Relaxed point defects in Bi2Ti4O11 (C2/m)

Each is one defect in a periodic cell, named by the atoms that it adds and removes. Nearby atoms may have rearranged, and its site needn't be the most stable one. Unless it was free, the lattice is the bulk crystal's, which may come from another functional.

Rh in place of one Ti atom (Bi10O55RhTi19, charge -2, atomic moments summing to 1 μB), loosely relaxed in r2SCAN:
85
Lattice="-6.9028 0 7.4618 -7.821 0 -7.4557 -7.3619 -9.4413 0.003" pbc="T T T"
O -12.448 -5.622 -7.071
Ti -6.925 -0.009 -5.81
O -13.855 -7.54 -5.697
O -11.041 -7.421 -4.985
O -11.057 -3.839 -4.982
O -8.447 -3.821 -4.841
O -8.29 -0.012 -4.74
O -5.464 -0.006 -4.326
O -12.997 -5.677 -4.181
Ti -12.767 -7.562 -4.004
Ti -12.811 -3.781 -3.959
Ti -9.74 -7.567 -3.538
Ti -9.75 -3.794 -3.462
Rh -9.706 -0.006 -3.359
O -16.999 -7.481 -3.221
O -9.629 -5.7 -3.181
O -9.648 -1.972 -3.216
O -14.153 -7.706 -2.685
O -6.796 -1.751 -2.692
O -14.126 -3.715 -2.637
O -11.514 -7.628 -2.48
O -11.513 -3.816 -2.457
O -4.154 -1.828 -2.481
O -11.526 0.001 -2.412
O -8.667 -7.577 -1.802
O -15.984 -5.647 -1.809
O -8.625 -3.805 -1.807
Ti -15.641 -7.585 -1.698
Ti -8.284 -1.865 -1.707
Ti -8.265 -5.692 -1.622
Ti -15.63 -3.754 -1.615
O -8.589 -0.004 -1.211
Bi -4.779 -0.011 -1.105
Bi -19.541 -7.576 -1.032
Bi -12.141 -5.65 -1.023
Bi -4.776 -3.811 -1.036
Bi -12.179 -1.879 -1.023
O -17.488 -7.511 -0.389
O -10.089 -5.685 -0.388
O -10.125 -1.94 -0.39
O -2.731 -0.007 -0.39
O -14.71 -7.358 -0.027
O -7.353 -5.676 -0.006
O -14.715 -3.776 -0.002
O -7.351 -2.094 -0.032
O -11.959 -0.004 0.316
O -12 -7.552 0.373
O -11.986 -3.834 0.386
O -4.638 -1.91 0.371
Bi -9.825 -0.003 0.794
Bi -17.281 -5.628 1.049
Bi -9.915 -3.824 1.046
Bi -9.989 -7.62 1.112
Bi -2.624 -1.816 1.108
Ti -6.471 -1.918 1.542
Ti -13.836 -7.542 1.553
Ti -6.487 -5.668 1.63
Ti -13.847 -3.785 1.636
O -13.411 -5.665 1.809
O -6.045 -3.791 1.807
O -13.386 -1.915 1.753
O -6.119 -0.009 1.757
O -3.325 -0.003 2.311
O -10.601 -5.622 2.472
O -10.58 -2.029 2.473
O -15.323 -7.557 2.616
O -7.993 -5.624 2.613
O -7.957 -1.901 2.617
O -12.422 -7.562 3.185
O -5.054 -1.891 3.184
O -12.533 -3.776 3.273
Ti -12.349 -5.68 3.492
Ti -12.303 -1.895 3.457
Ti -4.981 -0.011 3.462
Ti -9.276 -1.884 3.919
Ti -9.287 -5.658 3.999
O -9.158 -0.006 4.222
O -9.175 -3.753 4.284
O -13.664 -5.734 4.821
O -6.293 -0.005 4.791
O -11.052 -5.644 4.998
O -8.205 -1.874 5.657
Ti -7.792 -0.003 5.845
O -9.629 -3.769 7.071
O -6.901 -0.004 7.442

Rh in place of one Ti atom (Bi10O55RhTi19, atomic moments summing to 0.9 μB), loosely relaxed in r2SCAN:
85
Lattice="-6.9028 0 7.4618 -7.821 0 -7.4557 -7.3619 -9.4413 0.003" pbc="T T T"
O -12.431 -5.663 -7.085
Ti -6.932 -0.003 -5.822
O -13.88 -7.546 -5.674
O -11.054 -3.809 -4.999
O -8.438 -3.827 -4.843
O -8.352 0 -4.727
O -12.941 -5.668 -4.251
O -5.532 0 -4.274
Ti -12.8 -7.555 -3.971
Ti -12.806 -3.788 -3.962
Ti -9.751 -7.553 -3.5
Ti -9.756 -3.784 -3.49
Rh -9.758 -0.001 -3.427
O -17.023 -7.477 -3.241
O -9.624 -5.692 -3.191
O -9.666 -1.967 -3.246
O -14.145 -7.569 -2.662
O -14.133 -3.769 -2.656
O -6.784 -1.873 -2.667
O -11.509 -7.56 -2.468
O -11.513 -3.821 -2.463
O -4.148 -1.887 -2.472
O -11.478 -0.002 -2.447
O -8.655 -7.564 -1.79
O -16.028 -5.654 -1.777
O -8.663 -3.786 -1.784
O -8.685 0 -1.798
Ti -15.615 -7.515 -1.618
Ti -8.255 -5.687 -1.621
Ti -15.617 -3.752 -1.62
Ti -8.251 -1.924 -1.62
Bi -12.128 -9.439 -1.061
Bi -19.495 -7.529 -1.036
Bi -12.127 -5.669 -1.047
Bi -4.765 -3.77 -1.047
Bi -12.13 -1.913 -1.041
O -10.085 -9.44 -0.364
O -17.446 -7.561 -0.377
O -10.081 -5.675 -0.364
O -10.083 -1.879 -0.38
O -14.711 -7.577 -0.013
O -7.336 -5.671 -0.02
O -14.701 -3.77 -0.016
O -7.345 -1.867 -0.017
O -0.062 0 0.042
O -11.985 -7.573 0.388
O -11.972 -3.782 0.373
O -4.624 -1.87 0.387
O -12.018 -0.002 0.37
Bi -9.971 0 1.045
Bi -9.948 -7.56 1.109
Bi -17.286 -5.63 1.074
Bi -9.926 -3.806 1.072
Bi -2.584 -1.873 1.102
Ti -13.827 -7.551 1.625
Ti -6.483 -5.666 1.626
Ti -13.842 -3.779 1.626
Ti -6.464 -1.895 1.622
O -13.411 -5.674 1.774
O -6.048 -3.77 1.773
O -13.42 -1.899 1.784
O -6.051 -0.002 1.815
O -17.948 -7.538 2.47
O -10.597 -5.634 2.46
O -10.586 -1.902 2.466
O -3.212 -0.002 2.452
O -15.325 -7.565 2.635
O -7.983 -5.615 2.613
O -7.965 -1.879 2.63
O -12.444 -7.552 3.206
O -12.481 -3.775 3.206
O -5.085 -1.891 3.206
Ti -12.351 -5.661 3.495
Ti -12.339 -1.894 3.487
Ti -5.003 -0.004 3.505
Ti -9.3 -5.655 3.971
Ti -9.291 -1.886 3.96
O -9.165 -3.753 4.263
O -9.164 -0.002 4.266
O -13.676 -5.677 4.799
O -6.25 0 4.873
O -11.057 -5.623 4.995
O -8.195 -1.877 5.666
Ti -7.806 0.001 5.859
O -9.624 -3.764 7.094

Rh in place of one Ti atom (Bi10O55RhTi19, charge +2, atomic moments summing to 2.8 μB), loosely relaxed in r2SCAN:
85
Lattice="-6.9028 0 7.4618 -7.821 0 -7.4557 -7.3619 -9.4413 0.003" pbc="T T T"
O -12.462 -5.674 -7.093
Ti -6.794 -0.003 -5.933
O -13.905 -7.562 -5.654
O -11.049 -3.804 -5.003
O -8.436 -3.757 -4.83
O -15.706 -9.439 -4.651
O -5.515 0 -4.275
O -12.935 -5.668 -4.248
Ti -12.799 -3.796 -3.977
Ti -12.812 -7.557 -3.95
Ti -9.754 -7.562 -3.496
Ti -9.742 -3.82 -3.515
Rh -9.748 -0.001 -3.477
O -17.044 -7.561 -3.219
O -9.616 -5.671 -3.22
O -9.675 -1.885 -3.227
O -6.784 -1.861 -2.651
O -14.146 -7.583 -2.649
O -14.104 -3.759 -2.634
O -11.508 -7.549 -2.464
O -11.489 -3.786 -2.469
O -4.146 -1.898 -2.467
O -11.45 -0.001 -2.464
O -8.66 -7.556 -1.789
O -16.025 -5.67 -1.805
O -8.668 -3.772 -1.808
O -8.685 0 -1.806
Ti -15.611 -7.523 -1.582
Ti -8.238 -5.674 -1.627
Ti -15.598 -3.766 -1.622
Ti -8.247 -1.918 -1.584
Bi -19.479 -7.459 -1.101
Bi -12.151 -5.687 -1.062
Bi -4.781 -3.76 -1.057
Bi -12.128 -1.986 -1.11
Bi -4.769 -0.004 -1.045
O -17.446 -7.564 -0.384
O -10.09 -5.675 -0.379
O -10.091 -1.874 -0.387
O -2.73 0 -0.363
O -14.716 -7.578 0.005
O -7.363 -5.661 -0.003
O -14.721 -3.782 -0.001
O -7.357 -1.863 0.004
O -0.097 -0.001 0.088
O -12.002 -7.545 0.375
O -11.998 -3.77 0.369
O -4.643 -1.898 0.376
O -12.049 0 0.376
Bi -9.95 -7.478 1.009
Bi -2.591 -1.956 1.002
Bi -17.342 -9.436 1.061
Bi -17.327 -5.688 1.073
Bi -9.956 -3.745 1.073
Ti -13.823 -7.557 1.644
Ti -6.472 -5.67 1.616
Ti -13.831 -3.775 1.619
Ti -6.461 -1.89 1.641
O -13.431 -5.668 1.798
O -6.069 -3.777 1.797
O -13.444 -1.882 1.805
O -6.031 -0.002 1.819
O -17.949 -7.532 2.473
O -10.59 -5.639 2.458
O -10.585 -1.907 2.468
O -3.168 -0.004 2.504
O -15.324 -7.575 2.648
O -7.978 -5.69 2.631
O -7.962 -1.868 2.647
O -12.431 -7.56 3.21
O -12.475 -3.774 3.209
O -5.071 -1.883 3.209
Ti -12.344 -5.652 3.479
Ti -12.351 -1.89 3.512
Ti -5.03 -0.004 3.528
Ti -9.284 -5.615 3.947
Ti -9.293 -1.876 3.965
O -9.157 -3.773 4.24
O -9.164 -0.002 4.28
O -13.646 -5.682 4.824
O -6.245 0.001 4.917
O -11.031 -5.654 4.989
O -8.201 -1.886 5.672
Ti -7.826 0.001 5.865
O -9.627 -3.765 7.084

V in place of one Bi atom (Bi9O55Ti20V, charge +2), loosely relaxed in r2SCAN:
85
Lattice="-6.9028 0 7.4618 -7.821 0 -7.4557 -7.3619 -9.4413 0.003" pbc="T T T"
O -7.888 -0.074 -7.398
O -12.323 -5.719 -7.186
Ti -14.401 -9.423 -5.775
O -13.858 -7.573 -5.644
O -11.011 -3.804 -5.022
O -8.414 -3.887 -4.859
O -15.909 -9.146 -4.819
O -12.803 -5.707 -4.334
O -5.784 -0.011 -4.077
Ti -12.798 -3.841 -4.007
Ti -12.902 -7.58 -3.883
Ti -5.595 -1.889 -3.844
Ti -9.688 -3.775 -3.49
Ti -9.707 -7.557 -3.423
Ti -9.741 -0.023 -3.445
O -9.538 -1.88 -3.317
O -9.644 -5.669 -3.198
O -17.273 -7.559 -2.813
O -14.097 -3.903 -2.665
O -14.196 -7.382 -2.63
O -6.766 -2.144 -2.564
O -11.503 -7.524 -2.505
O -11.486 -3.695 -2.521
O -11.473 -0.183 -2.492
O -8.458 -0.023 -1.94
O -8.62 -7.527 -1.807
O -8.71 -3.779 -1.778
O -16.127 -5.693 -1.63
Ti -8.197 -5.631 -1.642
Ti -15.593 -3.8 -1.635
Ti -15.598 -7.579 -1.477
Ti -8.335 -1.867 -1.509
Bi -19.075 -7.525 -1.33
Bi -12.163 -2.006 -1.218
Bi -12.12 -9.435 -0.992
Bi -12.156 -5.754 -0.995
Bi -4.797 -3.826 -1.047
O -10.116 -1.919 -0.494
O -2.701 -0.027 -0.405
O -10.089 -5.593 -0.335
O -17.245 -8.14 -0.1
O -14.571 -7.505 0.003
O -7.343 -5.646 0.001
O -14.707 -3.763 -0.023
O -7.379 -1.923 0.025
O -12.039 -3.752 0.315
O -11.928 -7.585 0.375
O -4.628 -1.816 0.38
O -19.438 -9.406 0.549
Bi -9.99 -3.695 0.909
Bi -9.863 -7.526 1.094
Bi -17.241 -5.393 1.073
Bi -2.582 -1.756 1.059
V -17.915 -9.204 1.256
Ti -6.436 -5.724 1.599
Ti -13.803 -3.749 1.589
Ti -6.442 -1.918 1.635
Ti -13.851 -7.548 1.712
O -6 -3.824 1.735
O -13.458 -9.44 1.836
O -13.364 -5.663 1.766
O -13.542 -1.86 1.878
O -10.323 -1.226 2.209
O -18.01 -7.936 2.45
O -10.609 -9.348 2.472
O -10.529 -5.824 2.519
O -15.391 -7.495 2.628
O -7.9 -5.805 2.711
O -7.887 -2.017 2.689
O -12.284 -3.73 3.026
O -5.083 -1.918 3.188
O -12.507 -7.537 3.293
Ti -12.309 -5.613 3.431
Ti -4.984 -0.02 3.461
Ti -9.245 -5.635 3.974
Ti -9.21 -1.83 3.955
O -9.12 -3.801 4.228
O -16.444 -9.431 4.329
O -13.629 -5.525 4.788
O -11.001 -1.94 4.816
O -13.584 -9.44 4.885
O -11.046 -5.51 4.983
O -8.141 -1.907 5.595
Ti -7.736 -0.007 5.844
O -9.605 -3.695 7.122

V in place of one Bi atom (Bi9O55Ti20V, atomic moments summing to 1.8 μB), loosely relaxed in r2SCAN:
85
Lattice="-6.9028 0 7.4618 -7.821 0 -7.4557 -7.3619 -9.4413 0.003" pbc="T T T"
O -7.93 -0.114 -7.412
O -12.379 -5.71 -7.161
Ti -14.348 -9.437 -5.84
O -13.839 -7.586 -5.682
O -11.028 -3.812 -5.01
O -15.854 -9.226 -4.816
O -8.408 -3.881 -4.826
O -12.831 -5.707 -4.329
O -5.707 -0.026 -4.151
Ti -12.8 -3.828 -3.984
Ti -12.823 -7.581 -3.932
Ti -9.784 -7.585 -3.558
Ti -9.738 -3.798 -3.491
Ti -9.725 -0.021 -3.478
O -9.552 -1.898 -3.278
O -9.664 -5.69 -3.207
O -17.254 -7.569 -2.897
O -14.192 -7.45 -2.676
O -14.125 -3.916 -2.668
O -6.723 -2.086 -2.619
O -11.522 -7.547 -2.451
O -11.506 -3.756 -2.499
O -11.477 -0.17 -2.49
O -8.497 -0.027 -1.92
O -8.618 -7.556 -1.815
O -16.119 -5.696 -1.668
O -8.762 -3.773 -1.744
Ti -8.265 -5.676 -1.636
Ti -15.61 -3.808 -1.63
Ti -8.24 -1.894 -1.623
Ti -15.605 -7.579 -1.527
Bi -19.127 -7.532 -1.261
Bi -4.816 -3.753 -1.055
Bi -12.224 -1.824 -1.116
Bi -12.157 -9.327 -0.975
Bi -12.106 -5.616 -1.009
O -10.068 -5.656 -0.357
O -2.732 -0.025 -0.427
O -10.131 -1.69 -0.343
O -17.306 -7.89 -0.145
O -14.581 -7.573 -0.017
O -7.355 -5.699 -0.011
O -14.7 -3.784 -0.018
O -7.365 -1.969 -0.009
O -11.979 -3.696 0.345
O -11.939 -7.571 0.408
O -4.637 -1.834 0.386
O -12.138 -0.042 0.37
Bi -9.859 -7.423 1.045
Bi -9.946 -3.423 1.008
Bi -2.579 -1.742 1.021
V -17.822 -9.389 1.101
Bi -17.278 -5.482 1.054
Ti -6.44 -5.732 1.584
Ti -13.817 -3.769 1.613
Ti -6.461 -1.93 1.617
Ti -13.814 -7.552 1.664
O -13.358 -5.669 1.754
O -6.056 -3.829 1.761
O -6.084 -0.015 1.815
O -13.514 -1.881 1.851
O -10.558 -1.607 2.36
O -10.609 -9.433 2.478
O -17.961 -7.873 2.503
O -10.551 -5.845 2.522
O -15.337 -7.502 2.619
O -7.975 -1.953 2.605
O -7.921 -5.841 2.683
O -12.333 -3.765 3.071
O -5.13 -1.932 3.196
O -12.505 -7.563 3.29
Ti -12.339 -5.639 3.476
Ti -12.356 -1.883 3.52
Ti -4.98 -0.026 3.458
Ti -9.265 -5.664 3.95
Ti -9.258 -1.872 3.965
O -9.106 -3.81 4.191
O -9.103 -0.014 4.272
O -13.682 -5.545 4.778
O -11.004 -1.99 4.912
O -6.228 -0.051 4.888
O -11.055 -5.496 4.977
O -8.17 -1.924 5.612
Ti -15.137 -9.43 5.82
O -9.631 -3.732 7.098

V in place of one Bi atom (Bi9O55Ti20V, charge -2, atomic moments summing to 3.6 μB), loosely relaxed in r2SCAN:
85
Lattice="-6.9028 0 7.4618 -7.821 0 -7.4557 -7.3619 -9.4413 0.003" pbc="T T T"
O -12.408 -5.719 -7.093
Ti -6.923 -0.016 -5.875
O -13.901 -7.577 -5.665
O -11.014 -3.649 -4.973
O -8.38 -3.651 -4.779
O -8.428 -0.123 -4.792
O -12.843 -5.681 -4.339
O -12.964 -9.436 -4.196
Ti -12.793 -7.56 -3.956
Ti -12.799 -3.793 -3.968
Ti -17.08 -9.438 -3.508
Ti -9.724 -7.56 -3.506
Ti -9.736 -3.779 -3.517
O -9.586 -5.651 -3.264
O -16.963 -7.556 -3.212
O -9.83 -1.883 -3.012
O -14.148 -3.865 -2.672
O -6.817 -1.977 -2.679
O -14.116 -7.446 -2.642
O -18.849 -9.331 -2.451
O -11.492 -7.494 -2.491
O -11.511 -3.944 -2.491
O -4.158 -1.888 -2.452
O -15.912 -9.438 -1.872
O -8.646 -7.524 -1.814
O -16.11 -5.68 -1.731
O -8.731 -3.756 -1.729
Ti -15.61 -7.562 -1.621
Ti -8.266 -5.636 -1.61
Ti -15.638 -3.772 -1.632
Ti -8.271 -1.872 -1.55
Bi -11.935 -1.819 -1.176
Bi -12.141 -5.648 -1.067
Bi -19.551 -7.676 -1.037
Bi -4.752 -3.855 -1.008
Bi -4.761 -0.055 -1.017
O -10.093 -9.413 -0.396
O -10.094 -5.671 -0.362
O -17.474 -7.735 -0.301
O -10.006 -1.733 -0.235
O -7.47 -9.378 0.05
O -14.712 -7.476 -0.005
O -7.333 -5.67 -0.014
O -14.729 -3.758 -0.002
O -7.264 -1.898 -0.022
O -11.981 -3.729 0.34
O -12.132 -0.045 0.319
O -11.994 -7.579 0.396
O -4.595 -1.864 0.396
Bi -9.949 -7.561 1.039
Bi -17.28 -5.97 1.022
Bi -9.99 -3.694 1.114
Bi -2.535 -1.986 1.052
V -10.274 -0.049 1.138
Ti -13.811 -7.529 1.616
Ti -6.449 -5.675 1.628
Ti -13.806 -3.742 1.589
Ti -6.439 -1.892 1.641
O -13.416 -9.429 1.806
O -13.432 -5.629 1.789
O -6.014 -3.779 1.757
O -13.402 -1.876 1.796
O -17.928 -7.678 2.426
O -10.589 -9.433 2.487
O -10.568 -5.681 2.468
O -10.573 -1.77 2.462
O -15.319 -7.547 2.625
O -7.953 -1.896 2.629
O -7.932 -5.635 2.659
O -12.364 -3.754 3.133
O -12.474 -7.517 3.209
O -5.107 -1.882 3.259
Ti -12.356 -9.423 3.473
Ti -12.341 -5.641 3.511
Ti -12.361 -1.883 3.535
Ti -9.288 -1.857 3.93
Ti -9.29 -5.654 3.964
O -9.186 -3.766 4.248
O -16.523 -9.433 4.298
O -13.682 -5.563 4.794
O -13.617 -9.407 4.88
O -11.05 -5.632 4.989
O -8.169 -1.887 5.655
Ti -15.171 -9.435 5.836
O -9.617 -3.755 7.092

V in place of one Bi atom (Bi9O55Ti20V, charge -1, atomic moments summing to 2.7 μB), loosely relaxed in r2SCAN:
85
Lattice="-6.9028 0 7.4618 -7.821 0 -7.4557 -7.3619 -9.4413 0.003" pbc="T T T"
O -12.438 -5.706 -7.09
Ti -6.937 -0.009 -5.863
O -13.884 -7.582 -5.676
O -11.038 -3.809 -4.985
O -15.795 -9.434 -4.798
O -8.401 -3.789 -4.804
O -12.897 -5.697 -4.292
O -5.597 -0.017 -4.229
Ti -12.798 -3.813 -3.966
Ti -12.825 -7.572 -3.937
Ti -9.773 -7.587 -3.547
Ti -9.761 -3.789 -3.502
Ti -9.726 0 -3.499
O -9.605 -5.703 -3.235
O -9.644 -1.917 -3.184
O -17.066 -7.567 -3.122
O -14.166 -7.525 -2.666
O -6.764 -1.98 -2.666
O -14.113 -3.867 -2.638
O -11.511 -7.602 -2.472
O -11.502 -3.862 -2.471
O -11.483 -0.043 -2.448
O -8.577 -0.022 -1.862
O -8.633 -7.562 -1.8
O -16.061 -5.69 -1.761
O -8.733 -3.781 -1.748
Ti -15.643 -7.583 -1.562
Ti -8.258 -5.674 -1.646
Ti -15.614 -3.801 -1.614
Ti -8.251 -1.892 -1.628
Bi -19.421 -7.576 -1.057
Bi -4.762 -3.744 -1.06
Bi -12.165 -1.726 -1.057
Bi -12.134 -9.31 -1.001
Bi -12.129 -5.504 -0.998
O -10.076 -5.672 -0.386
O -2.728 -0.022 -0.402
O -17.411 -7.684 -0.277
O -10.097 -1.702 -0.303
O -14.639 -7.571 -0.023
O -7.359 -5.712 -0.016
O -14.697 -3.811 -0.006
O -7.338 -1.986 -0.021
O -0.1 -0.076 0.036
O -19.485 -9.41 0.335
O -11.965 -7.579 0.407
O -11.951 -3.73 0.367
O -4.638 -1.883 0.386
Bi -9.897 -7.381 1.022
Bi -9.906 -3.451 1.036
Bi -2.588 -1.802 1.017
V -17.618 -9.374 1.121
Bi -17.31 -5.696 1.069
Ti -13.816 -7.559 1.637
Ti -6.455 -5.704 1.593
Ti -13.821 -3.778 1.63
Ti -6.458 -1.916 1.606
O -13.398 -5.673 1.77
O -6.071 -3.809 1.79
O -13.422 -1.891 1.778
O -6.049 -0.021 1.8
O -10.569 -1.768 2.417
O -17.937 -7.641 2.455
O -10.571 -5.781 2.473
O -3.233 -0.057 2.49
O -15.325 -7.585 2.614
O -7.953 -5.758 2.635
O -7.977 -1.907 2.595
O -12.405 -3.78 3.135
O -12.489 -7.57 3.249
O -5.123 -1.925 3.224
Ti -12.312 -5.662 3.495
Ti -12.33 -1.884 3.494
Ti -4.975 -0.023 3.47
Ti -9.278 -5.672 3.945
Ti -9.269 -1.888 3.953
O -9.107 -3.791 4.198
O -9.136 -0.02 4.271
O -13.668 -5.604 4.788
O -11.027 -1.985 4.946
O -6.241 -0.046 4.886
O -11.035 -5.549 4.965
O -8.189 -1.918 5.639
Ti -15.159 -9.439 5.827
O -9.621 -3.787 7.086

V in place of one Bi atom (Bi9O55Ti20V, charge +1, atomic moments summing to 0.9 μB), loosely relaxed in r2SCAN:
85
Lattice="-6.9028 0 7.4618 -7.821 0 -7.4557 -7.3619 -9.4413 0.003" pbc="T T T"
O -7.919 -0.088 -7.402
O -12.349 -5.699 -7.168
Ti -14.362 -9.425 -5.82
O -13.829 -7.572 -5.671
O -11.02 -3.793 -5.025
O -8.419 -3.891 -4.851
O -15.876 -9.152 -4.819
O -12.808 -5.699 -4.325
O -5.774 -0.006 -4.101
Ti -12.795 -3.825 -3.984
Ti -12.87 -7.576 -3.903
Ti -9.74 -7.561 -3.477
Ti -9.708 -3.772 -3.486
Ti -9.715 -0.009 -3.468
O -9.542 -1.878 -3.316
O -9.66 -5.677 -3.2
O -17.265 -7.56 -2.824
O -14.11 -3.903 -2.666
O -14.195 -7.405 -2.636
O -6.745 -2.107 -2.605
O -11.517 -7.521 -2.468
O -11.488 -3.71 -2.512
O -11.469 -0.171 -2.494
O -8.472 -0.022 -1.924
O -8.635 -7.534 -1.803
O -8.707 -3.776 -1.79
O -16.124 -5.689 -1.638
Ti -8.222 -5.65 -1.638
Ti -15.6 -3.791 -1.632
Ti -15.598 -7.577 -1.49
Ti -8.294 -1.874 -1.547
Bi -19.086 -7.559 -1.266
Bi -12.174 -1.907 -1.154
Bi -4.803 -3.796 -1.057
Bi -12.135 -9.396 -0.975
Bi -12.126 -5.692 -1.007
O -10.096 -1.872 -0.455
O -2.716 -0.016 -0.41
O -10.082 -5.579 -0.328
O -17.298 -8.069 -0.086
O -14.58 -7.522 0.005
O -7.35 -5.661 0.001
O -14.708 -3.768 -0.019
O -7.351 -1.944 0.001
O -12.029 -3.714 0.337
O -11.932 -7.568 0.383
O -4.631 -1.82 0.386
O -12.113 -0.053 0.442
Bi -9.993 -3.607 0.95
Bi -2.586 -1.744 1.041
Bi -9.86 -7.484 1.08
Bi -17.269 -5.398 1.068
V -17.89 -9.286 1.265
Ti -6.436 -5.72 1.597
Ti -13.809 -3.755 1.601
Ti -6.445 -1.917 1.633
Ti -13.835 -7.542 1.699
O -13.443 -9.439 1.826
O -13.357 -5.661 1.769
O -6.028 -3.819 1.758
O -13.546 -1.866 1.876
O -10.475 -1.393 2.301
O -10.6 -9.356 2.471
O -17.987 -7.94 2.519
O -10.532 -5.84 2.53
O -15.361 -7.487 2.64
O -7.926 -1.969 2.649
O -7.902 -5.826 2.709
O -12.291 -3.74 3.043
O -5.098 -1.913 3.189
O -12.505 -7.542 3.292
Ti -12.309 -5.62 3.459
Ti -4.977 -0.013 3.464
Ti -12.433 -1.874 3.578
Ti -9.242 -1.84 3.946
Ti -9.25 -5.644 3.975
O -9.11 -3.799 4.207
O -16.453 -9.439 4.317
O -13.647 -5.539 4.79
O -11.004 -1.964 4.874
O -6.222 -0.008 4.885
O -11.046 -5.498 4.986
O -8.154 -1.908 5.601
Ti -15.117 -9.44 5.832
O -9.612 -3.699 7.113
